Relaxed surfaces of HgHf2 (I4/mmm)

Miller indices refer to the conventional cell with roughly a = 3.3 Å, c = 11.5 Å. A slab's termination, or an adsorbate's site, needn't be the most stable one. Unless it was free, the lattice is the bulk crystal's, which may come from another functional.

A (103) slab (12 Hf and 6 Hg atoms), relaxed in r2SCAN:
18
Lattice="3.3428 0 0 -1.6714 7.6475 0 0 0 27.6411" pbc="T T F"
Hg 1.671 5.31 7.371
Hf 1.671 0.252 7.615
Hf 0 2.787 7.573
Hg 1.671 3.349 10.036
Hf 0 5.858 9.973
Hf 0 0.776 10.104
Hf 0 3.595 12.547
Hf 1.671 6.169 12.515
Hg 1.671 1.064 12.637
Hg 0 6.536 15.004
Hf 0 1.431 15.126
Hf 1.671 4.005 15.094
Hf 1.671 6.824 17.538
Hg 0 4.251 17.605
Hf 1.671 1.742 17.668
Hf 0 7.349 20.026
Hf 1.671 4.813 20.069
Hg 0 2.291 20.271

A (213) slab (20 Hf and 10 Hg atoms), relaxed in r2SCAN:
30
Lattice="6.2394 0 0 0.8955 7.4209 0 0 0 27.5537" pbc="T T F"
Hg 6.252 4.577 7.678
Hf 1.662 2.026 7.795
Hf 4.388 6.956 7.851
Hg 5.016 1.866 8.214
Hf 3.437 4.268 8.933
Hf 1.599 6.808 8.871
Hf 0.886 3.553 10.343
Hf 2.732 1.159 10.399
Hg 5.413 6.081 10.486
Hf 6.156 0.872 11.606
Hg 4.371 3.362 11.606
Hf 2.588 5.797 11.599
Hg 3.624 0.234 13.205
Hf 1.822 2.754 13.154
Hf 6.246 5.213 13.172
Hg 3.482 4.932 14.348
Hf 5.284 2.412 14.4
Hf 1.756 7.374 14.382
Hg 2.734 1.804 15.948
Hf 0.95 4.293 15.948
Hf 5.413 6.789 15.955
Hg 2.589 6.505 17.068
Hf 6.22 1.613 17.21
Hf 4.373 4.006 17.155
Hf 3.668 0.897 18.621
Hf 6.402 5.779 18.683
Hg 2.09 3.299 19.34
Hf 3.613 5.631 19.702
Hf 5.443 3.14 19.759
Hg 0.854 0.588 19.876

A (001) slab (12 Hf and 6 Hg atoms), relaxed in r2SCAN:
18
Lattice="4.7275 0 0 0 4.7275 0 0 0 32.3228" pbc="T T F"
Hg 0 0 7.512
Hf 2.364 0 9.418
Hf 0 2.364 9.418
Hf 2.364 2.364 11.34
Hf 0 0 11.373
Hg 2.364 0 13.293
Hg 0 2.364 13.294
Hf 0 0 15.181
Hf 2.364 2.364 15.182
Hf 2.364 0 17.141
Hf 0 2.364 17.141
Hg 0 0 19.029
Hg 2.364 2.364 19.03
Hf 2.364 0 20.983
Hf 0 2.364 20.95
Hf 0 0 22.905
Hf 2.364 2.364 22.905
Hg 0 2.364 24.811

A (301) slab (20 Hf and 10 Hg atoms), relaxed in r2SCAN:
30
Lattice="3.3428 0 0 -1.6714 17.4033 0 0 0 25.7246" pbc="T T F"
Hf 0 7.61 7.806
Hg 0 11.404 7.925
Hf 0 15.046 8.274
Hg 1.671 5.183 8.573
Hf 1.671 2.072 8.801
Hf 1.671 9.42 9.435
Hg 1.671 17.156 9.565
Hf 1.671 13.103 9.721
Hf 0 3.71 10.576
Hf 0 7.237 10.79
Hf 0 15.101 11.346
Hg 0 11.114 11.375
Hf 1.671 1.443 11.86
Hg 1.671 5.363 12.493
Hf 1.671 8.939 12.715
Hf 1.671 13.089 13.01
Hg 1.671 16.664 13.231
Hf 0 3.181 13.864
Hg 0 10.913 14.349
Hf 0 6.926 14.379
Hf 0 14.79 14.935
Hf 1.671 0.914 15.148
Hf 1.671 8.924 16.003
Hg 1.671 4.871 16.16
Hf 1.671 12.607 16.29
Hf 0 2.552 16.924
Hg 1.671 16.845 17.152
Hf 0 6.981 17.451
Hg 0 10.624 17.8
Hf 0 14.418 17.919

A (001) slab (6 Hf and 3 Hg atoms), relaxed in r2SCAN with the first 3 atoms held:
9
Lattice="3.3428 0 0 0 3.3428 0 0 0 30.4142" pbc="T T F"
Hf 1.671 1.671 13.274
Hf 0 0 15.231
Hg 1.671 1.671 17.14
Hf 0 0 7.584
Hf 1.671 1.671 9.462
Hg 0 0 11.377
Hf 0 0 19.041
Hf 1.671 1.671 21.015
Hg 0 0 22.878

A (316) slab (24 Hf and 12 Hg atoms), relaxed in r2SCAN:
36
Lattice="7.828 0 0 -2.1181 8.8961 0 0 0 25.2076" pbc="T T F"
Hg 1.418 4.055 7.75
Hf 2.015 1.046 7.838
Hf 0.567 6.951 7.954
Hg 6.976 1.919 8.359
Hf 6.295 4.843 8.57
Hf 5.624 7.826 8.565
Hg 2.754 8.638 8.551
Hf 4.198 2.579 9.281
Hf 3.465 5.639 9.269
Hf 1.399 2.688 10.386
Hf 0.059 8.656 10.491
Hg 0.782 5.662 10.582
Hf 7.079 0.46 11.194
Hg 6.415 3.451 11.24
Hf 5.702 6.425 11.242
Hg 4.214 1.274 11.955
Hf 3.528 4.181 11.954
Hf 2.847 7.176 12.018
Hf 1.412 1.395 13.189
Hf 0.731 4.39 13.253
Hg 0.045 7.297 13.253
Hf 6.386 2.146 13.965
Hg 5.673 5.121 13.967
Hf 5.008 8.111 14.013
Hg 3.477 2.909 14.625
Hf 2.082 8.811 14.717
Hf 2.86 5.883 14.821
Hf 0.795 2.932 15.938
Hf 0.061 5.992 15.926
Hf 6.463 0.745 16.642
Hf 5.792 3.728 16.637
Hg -0.613 8.829 16.656
Hg 5.111 6.652 16.849
Hf 3.692 1.621 17.254
Hf 2.244 7.525 17.369
Hg 2.842 4.516 17.458

A (316) slab (36 Hf and 18 Hg atoms), relaxed in r2SCAN:
54
Lattice="7.828 0 0 -2.1181 8.8961 0 0 0 30.7669" pbc="T T F"
Hg 1.403 4.078 7.702
Hf 2.019 1.077 7.805
Hf 0.558 6.982 7.897
Hg 6.983 1.919 8.35
Hf 6.31 4.847 8.575
Hf 5.617 7.832 8.562
Hg 2.759 8.619 8.55
Hf 4.216 2.543 9.337
Hf 3.468 5.601 9.287
Hf 1.401 2.738 10.351
Hg 0.77 5.707 10.511
Hf 0.06 8.698 10.45
Hf 7.074 0.479 11.182
Hf 5.698 6.437 11.247
Hg 6.42 3.452 11.257
Hg 4.215 1.237 12.043
Hf 3.526 4.167 12.015
Hf 2.836 7.162 12.039
Hf 1.395 1.51 13.155
Hf 0.696 4.494 13.178
Hg 0.047 7.41 13.216
Hf 6.36 2.207 14.001
Hg 5.672 5.151 13.995
Hf 4.998 8.135 14
Hg 3.48 2.899 14.763
Hf 2.844 5.84 14.84
Hf 2.117 8.816 14.831
Hf 0.715 3.183 15.936
Hf -0.013 6.16 15.927
Hg 1.47 0.205 16.004
Hf 6.418 0.897 16.766
Hf 5.662 3.865 16.767
Hg 4.988 6.849 16.771
Hf 3.555 1.593 17.612
Hg 2.785 4.589 17.551
Hf 2.136 7.505 17.588
Hg 0.735 1.866 18.724
Hf -0.004 4.837 18.727
Hf -0.694 7.832 18.752
Hf 4.961 5.562 19.52
Hg 4.24 8.548 19.51
Hf 5.704 2.625 19.585
Hf 2.772 3.301 20.317
Hg 2.062 6.292 20.256
Hf 3.549 0.366 20.416
Hf 0.734 0.56 21.43
Hf -0.636 6.398 21.48
Hg 0.073 3.381 22.217
Hf 5.043 4.168 22.205
Hf 4.35 7.152 22.192
Hg 5.795 1.184 22.417
Hf 2.274 5.017 22.87
Hf 2.931 2.027 22.962
Hg 1.429 7.922 23.065

A (107) slab (20 Hf and 10 Hg atoms), relaxed in r2SCAN:
30
Lattice="3.3428 0 0 -1.6714 13.0472 0 0 0 29.33" pbc="T T F"
Hf 0 3.311 7.776
Hg 0 11.28 7.957
Hf 1.671 5.639 8.608
Hf 0 0.461 9.065
Hg 0 8.113 9.15
Hf 1.671 2.749 10.205
Hf 1.671 10.465 10.349
Hg 0 5.137 11.06
Hf 0 12.801 11.527
Hf 1.671 7.53 11.752
Hg 0 2.072 12.67
Hf 0 9.851 12.863
Hf 1.671 4.449 13.427
Hg 1.671 12.152 14
Hf 0 6.876 14.247
Hf 1.671 1.405 15.084
Hg 1.671 9.176 15.33
Hf 0 3.832 15.903
Hf 0 11.477 16.467
Hg 1.671 6.209 16.66
Hf 0 0.751 17.578
Hf 0 8.528 17.803
Hg 1.671 3.144 18.27
Hf 1.671 10.864 18.981
Hf 0 5.532 19.125
Hg 1.671 0.168 20.18
Hf 1.671 7.82 20.265
Hf 0 2.642 20.722
Hg 0 10.049 21.373
Hf 1.671 4.97 21.554

A (314) slab (22 Hf and 11 Hg atoms), relaxed in r2SCAN:
33
Lattice="6.2394 0 0 1.791 10.4181 0 0 0 25.5993" pbc="T T F"
Hf 2.616 9.025 7.863
Hg 5.342 1.113 8.032
Hf 3.528 3.497 8.536
Hg 5.992 8.65 8.532
Hf 1.8 6.188 8.735
Hg 5.141 5.751 8.926
Hf 2.498 0.638 9.183
Hf 0.713 3.284 9.419
Hf 3.7 7.899 10.29
Hf 1.766 10.228 10.565
Hg 4.56 2.338 11.008
Hf 2.722 4.86 11.193
Hf 7.148 7.313 11.429
Hg 5.302 9.914 11.807
Hf 1.697 1.903 11.972
Hf 6.179 4.395 12.324
Hg 4.448 6.743 12.8
Hf 2.718 9.092 13.276
Hf 5.409 1.165 13.627
Hg 3.595 3.573 13.793
Hf 1.748 6.174 14.17
Hf 6.175 8.627 14.407
Hg 2.546 0.731 14.592
Hf 0.892 3.259 15.034
Hf 5.197 5.588 15.309
Hf 1.945 10.203 16.181
Hf 4.608 2.431 16.416
Hg 3.756 7.736 16.673
Hf 7.097 7.299 16.865
Hg 2.904 4.837 17.067
Hf 5.368 9.99 17.063
Hg 1.764 1.956 17.567
Hf 6.281 4.461 17.736

A (323) slab (24 Hf and 12 Hg atoms), relaxed in r2SCAN:
36
Lattice="7.828 0 0 0.0231 9.1448 0 0 0 24.9225" pbc="T T F"
Hg 2.866 3.794 7.602
Hf 2.725 0.779 7.846
Hf 2.945 6.817 7.822
Hg 0.334 2.287 8.434
Hg 5.843 7.173 8.428
Hf 5.601 4.177 8.516
Hf 5.621 1.041 8.636
Hf 0.757 5.138 9.218
Hf 0.748 8.245 9.252
Hf 3.499 2.41 10.295
Hf 3.594 8.52 10.338
Hg 3.578 5.474 10.414
Hf 6.468 2.932 11.038
Hf 6.393 5.995 11.072
Hg 6.486 9.011 11.174
Hf 1.4 0.754 11.944
Hg 1.339 3.837 11.889
Hf 1.382 6.839 11.919
Hf 4.287 1.084 12.978
Hf 4.328 4.144 13.003
Hg 4.371 7.147 13.033
Hg 7.052 1.972 13.748
Hf 7.145 4.989 13.851
Hf 7.07 8.051 13.884
Hg 2.132 5.509 14.509
Hf 2.116 2.463 14.584
Hf 2.211 8.573 14.627
Hf 4.962 2.738 15.671
Hf 4.953 5.845 15.705
Hf 0.066 0.798 16.287
Hf 0.109 6.806 16.407
Hg 7.695 3.81 16.494
Hg 5.376 8.696 16.489
Hf 2.962 1.059 17.077
Hf 2.765 4.166 17.101
Hg 2.844 7.189 17.32

A (110) slab (14 Hf and 7 Hg atoms), relaxed in r2SCAN:
21
Lattice="4.7275 0 0 -2.3637 5.7743 0 0 0 29.1824" pbc="T T F"
Hg 0 0 7.277
Hf 2.364 1.82 7.671
Hf 0 3.955 7.671
Hf 0 1.897 9.83
Hf 2.364 3.877 9.83
Hg 2.364 0 9.957
Hg 0 0 12.228
Hf 2.364 1.92 12.233
Hf 0 3.854 12.233
Hg 2.364 0 14.591
Hf 0 1.9 14.591
Hf 2.364 3.874 14.591
Hf 2.364 1.92 16.95
Hf 0 3.854 16.95
Hg 0 0 16.954
Hg 2.364 0 19.225
Hf 0 1.897 19.352
Hf 2.364 3.877 19.352
Hf 2.364 1.82 21.512
Hf 0 3.955 21.512
Hg 0 0 21.905

A (112) slab (28 Hf and 14 Hg atoms), relaxed in r2SCAN:
42
Lattice="6.2394 0 0 0 9.4549 0 0 0 30.3128" pbc="T T F"
Hg 0.116 0 7.639
Hf 1.685 2.377 8.526
Hf 1.69 7.07 8.501
Hg 5.126 7.013 8.948
Hg 5.131 2.426 9.001
Hf 3.614 9.452 9.207
Hf 3.609 4.719 9.331
Hf 0.784 4.739 10.294
Hf 0.892 9.436 10.419
Hf 2.712 2.388 11.24
Hf 2.72 7.056 11.217
Hg 4.466 9.439 11.96
Hg 4.533 4.736 12.062
Hf 6.182 2.338 12.448
Hf 6.206 7.11 12.501
Hf 1.768 0.009 13.335
Hf 1.727 4.714 13.268
Hg 3.653 2.381 14.121
Hg 3.603 7.071 14.08
Hf 5.308 9.446 14.844
Hf 5.326 4.736 14.911
Hf 0.885 2.356 15.401
Hf 0.902 7.1 15.469
Hg 2.607 0.02 16.233
Hg 2.558 4.71 16.192
Hf 4.484 2.377 17.045
Hf 4.443 7.082 16.977
Hf 0.004 9.436 17.812
Hf 0.028 4.753 17.865
Hg 1.677 2.356 18.251
Hg 1.745 7.107 18.353
Hf 3.49 0.036 19.096
Hf 3.498 4.703 19.072
Hf 5.318 7.111 19.894
Hf 5.427 2.352 20.019
Hf 2.601 2.372 20.981
Hf 2.597 7.095 21.106
Hg 1.079 4.665 21.312
Hg 1.085 0.078 21.364
Hf 4.52 0.021 21.812
Hf 4.526 4.715 21.787
Hg 6.094 7.091 22.674

A (102) slab (20 Hf and 10 Hg atoms), relaxed in r2SCAN:
30
Lattice="3.3428 0 0 0 13.3442 0 0 0 28.999" pbc="T T F"
Hg 1.671 4.087 7.941
Hf 0 6.67 7.887
Hf 0 1.604 8.506
Hg 0 9.753 8.838
Hf 1.671 12.403 8.967
Hf 1.671 7.597 10.131
Hf 0 5.035 10.458
Hg 1.671 2.519 10.855
Hf 0 13.343 11.32
Hf 1.671 10.786 11.585
Hg 0 8.465 12.576
Hf 1.671 5.866 12.877
Hf 0 3.31 13.281
Hg 1.671 0.816 13.745
Hf 0 11.606 14.038
Hf 1.671 9.193 14.961
Hg 0 6.64 15.254
Hf 1.671 4.145 15.718
Hf 0 1.589 16.121
Hg 1.671 12.335 16.423
Hf 0 10.013 17.414
Hf 1.671 7.457 17.679
Hg 0 4.936 18.144
Hf 1.671 2.42 18.541
Hf 0 13.202 18.868
Hf 0 8.396 20.032
Hg 1.671 11.047 20.161
Hf 1.671 5.852 20.493
Hf 1.671 0.786 21.111
Hg 0 3.368 21.058

A (102) slab (28 Hf and 14 Hg atoms), relaxed in r2SCAN:
42
Lattice="3.3428 0 0 0 13.3442 0 0 0 34.785" pbc="T T F"
Hf 0 6.603 7.812
Hg 1.671 4.042 7.922
Hf 0 1.587 8.568
Hg 0 9.745 8.854
Hf 1.671 12.391 9.028
Hf 1.671 7.546 10.038
Hf 0 4.997 10.418
Hg 1.671 2.527 10.929
Hf 0 0.007 11.372
Hf 1.671 10.799 11.656
Hg 0 8.387 12.435
Hf 1.671 5.836 12.83
Hf 0 3.312 13.342
Hg 1.671 0.819 13.793
Hf 0 11.62 14.126
Hf 1.671 9.135 14.787
Hg 0 6.63 15.19
Hf 1.671 4.167 15.783
Hf 0 1.616 16.185
Hg 1.671 12.427 16.539
Hf 0 9.999 17.19
Hf 1.671 7.451 17.595
Hg 0 5.022 18.246
Hf 1.671 2.489 18.6
Hf 0 13.283 19.002
Hg 1.671 10.819 19.595
Hf 0 8.315 19.998
Hf 1.671 5.83 20.659
Hg 0 3.287 20.992
Hf 1.671 0.793 21.443
Hf 0 11.614 21.955
Hg 1.671 9.063 22.35
Hf 0 6.651 23.129
Hf 1.671 4.099 23.413
Hg 0 1.579 23.856
Hf 1.671 12.452 24.367
Hf 0 9.904 24.747
Hf 0 5.059 25.757
Hg 1.671 7.705 25.931
Hf 1.671 2.519 26.217
Hg 0 0.064 26.863
Hf 1.671 10.847 26.973
